Relaxed structures from a DFT study of Al in place of Hf paired with a vacancy of O at the 180° domain wall on (010) in polar orthorhombic (Pca21) Hf0.5Zr0.5O2

They can include metastable forms and reference structures, such as a clean host or a free molecule. Learned potentials proposed many of the starting structures, and made any amorphous part.

The defect with the wall at one place (AlHf35O143Zr36, charge +1), relaxed in r2SCAN+rVV10:
215
Lattice="5.0629 5.2509 0 -5.0629 5.2509 0 -0.0001 0.0004 45.5355" pbc="T T T"
O -1.302 4.102 0.038
O 3.761 4.102 0.038
O -3.875 6.321 0.026
O 1.188 6.321 0.026
Hf -0.016 2.565 1.202
Zr -2.497 5.358 1.228
Zr 2.566 5.358 1.228
Hf -0.016 7.816 1.202
O 1.721 1.98 2.239
O 1.721 7.231 2.239
O -0.81 6.079 2.283
O 4.253 6.078 2.282
O -0.864 3.481 2.812
O -0.864 8.731 2.812
O -3.4 4.574 2.861
O 1.663 4.574 2.861
Zr -2.593 2.821 3.875
Zr 2.469 2.821 3.875
Hf -0.063 5.155 3.898
Hf -0.063 10.406 3.899
O 1.206 1.257 4.904
O -1.309 1.48 4.907
O 1.206 6.508 4.904
O -1.309 6.73 4.907
O 1.222 3.889 5.267
O -1.294 4.098 5.266
O 3.769 4.098 5.266
O 1.222 9.14 5.266
Hf -0.047 2.523 6.243
Zr -2.576 5.466 6.246
Zr 2.487 5.466 6.246
Hf -0.046 7.774 6.243
O 1.773 2.008 7.246
O 1.773 7.26 7.245
O -0.749 0.785 7.273
O -0.749 6.036 7.272
O -0.738 3.406 7.952
O -3.28 4.642 7.979
O 1.782 4.642 7.979
O -0.738 8.657 7.952
Zr -2.572 2.853 8.926
Zr 2.491 2.853 8.926
Hf -0.041 5.149 8.937
Hf -0.041 10.4 8.938
O 1.212 1.292 9.939
O -1.302 1.468 9.939
O 1.212 6.544 9.936
O -1.303 6.72 9.938
O 1.233 3.915 10.331
O -1.284 4.096 10.33
O 3.779 4.098 10.331
O 1.233 9.166 10.332
Hf -0.039 2.53 11.273
Zr -2.567 5.482 11.278
Zr 2.492 5.483 11.276
Hf -0.04 7.78 11.275
O -0.741 0.801 12.318
O 1.786 2.019 12.288
O -0.729 6.044 12.309
O 1.787 7.273 12.287
O -0.709 3.412 13.003
O -3.25 4.657 13.028
O 1.812 4.661 13.025
O -0.711 8.663 13.001
Zr -2.541 2.861 13.957
Zr 2.511 2.867 13.96
Hf -0.016 5.16 13.972
Hf -0.02 10.411 13.968
O 1.224 1.298 14.984
O -1.275 1.485 15.009
O 1.233 6.552 14.987
O -1.287 6.729 14.974
O 1.255 3.916 15.366
O -1.255 4.113 15.381
O 3.808 4.122 15.378
O 1.262 9.171 15.366
Hf -0.019 2.548 16.321
Zr -2.56 5.484 16.302
Zr 2.512 5.498 16.33
Hf -0.012 7.8 16.298
O 1.783 2.002 17.328
O -0.771 6.092 17.356
O 1.782 7.28 17.357
O -0.773 0.858 17.466
O 1.799 4.646 18.018
O -0.683 8.694 18.016
O -0.694 3.422 18.058
O -3.225 4.633 18.069
Zr 2.595 2.844 18.951
Zr -2.486 2.859 19.026
Hf -0.02 5.215 18.972
Hf 0.052 10.415 19.038
O 1.267 6.538 19.989
O -3.787 6.551 20.032
O -1.229 6.802 20.066
O 1.305 3.941 20.296
O -1.228 1.51 20.368
O -1.209 4.202 20.392
O 3.832 4.172 20.401
O 1.299 9.132 20.409
Hf 0.121 2.713 21.34
Zr 2.409 5.432 21.308
Hf 0.008 7.831 21.425
Zr -2.556 5.466 21.462
O 1.704 1.942 22.421
O 1.771 7.142 22.396
O -0.797 6.135 22.486
O 1.637 4.524 22.927
O -0.806 3.273 23.003
O -0.736 8.964 23.006
O -3.347 4.571 23.091
Zr -2.537 2.721 24.108
Zr 2.596 2.849 24.053
Hf -0.053 5.085 24.093
Al 0.27 9.974 24.32
O -4.025 6.202 25.112
O 1.176 6.341 25.09
O -1.358 6.712 25.087
O -1.405 1.496 25.173
O 1.27 3.715 25.342
O -1.272 4.085 25.395
O 3.876 4.108 25.387
O 1.259 8.915 25.438
Hf -0.059 2.422 26.426
Zr -2.629 5.342 26.475
Zr 2.517 5.343 26.463
Hf -0.087 7.67 26.505
O 1.649 1.837 27.459
O -0.926 6.035 27.545
O 1.601 7.057 27.518
O 4.148 6.057 27.583
O -0.868 3.382 28.01
O 1.653 4.468 28.036
O -0.887 8.648 28.033
O -3.425 4.473 28.058
Zr -2.513 2.642 29.109
Zr 2.521 2.644 29.119
Hf -0.021 5.111 29.122
Hf -0.038 10.366 29.155
O -1.311 1.418 30.33
O 1.159 3.631 30.308
O -1.352 4.122 30.329
O 3.699 4.115 30.341
O -3.855 6.332 30.308
O 1.201 6.321 30.324
O -1.312 6.675 30.31
O 1.168 8.875 30.308
Hf -0.135 2.642 31.565
Zr -2.694 5.098 31.579
Zr 2.362 5.102 31.588
Hf -0.131 7.883 31.556
O -1.845 3.263 32.573
O 0.68 4.381 32.613
O -1.841 8.51 32.578
O 0.681 9.636 32.604
O 0.789 1.715 33.106
O 0.79 6.966 33.108
O -1.743 5.925 33.157
O 3.317 5.927 33.163
Hf -0.049 0.067 34.24
Hf -0.05 5.322 34.245
Zr -2.584 7.658 34.228
Zr 2.48 7.658 34.23
O 1.185 3.745 35.23
O -1.333 3.984 35.227
O 3.731 3.985 35.228
O 1.184 8.995 35.228
O -3.872 6.382 35.577
O 1.192 6.384 35.579
O -1.322 6.599 35.58
O 3.741 6.6 35.581
Hf -0.065 2.713 36.592
Zr -2.598 5.026 36.602
Zr 2.466 5.026 36.602
Hf -0.066 7.965 36.592
O -1.871 3.239 37.575
O 0.65 4.454 37.602
O -1.871 8.49 37.576
O 0.65 9.705 37.602
O 0.657 1.828 38.261
O -1.866 5.869 38.288
O 3.197 5.869 38.289
O 0.656 7.08 38.261
Hf -0.06 0.094 39.283
Hf -0.06 5.345 39.283
Zr -2.594 7.658 39.279
Zr 2.469 7.658 39.278
O 1.193 3.77 40.283
O -1.323 3.986 40.283
O 3.74 3.986 40.283
O 1.193 9.021 40.283
O -3.869 6.385 40.634
O 1.194 6.385 40.635
O -1.321 6.619 40.637
O 3.742 6.619 40.637
Hf -0.045 2.714 41.629
Hf -0.045 7.965 41.629
Zr -2.577 5.051 41.654
Zr 2.486 5.052 41.653
O -1.751 3.309 42.695
O 0.777 4.373 42.748
O -1.751 8.56 42.695
O 0.777 9.624 42.748
O 0.697 1.784 43.253
O -1.835 5.897 43.3
O 3.228 5.897 43.3
O 0.697 7.035 43.253
Zr 2.371 2.517 44.294
Hf -0.106 5.305 44.325
Hf 4.957 5.305 44.325
Zr 2.371 7.768 44.294
O -1.324 1.555 45.514
O 1.204 3.774 45.52
O -1.324 6.806 45.514
O 1.204 9.025 45.52
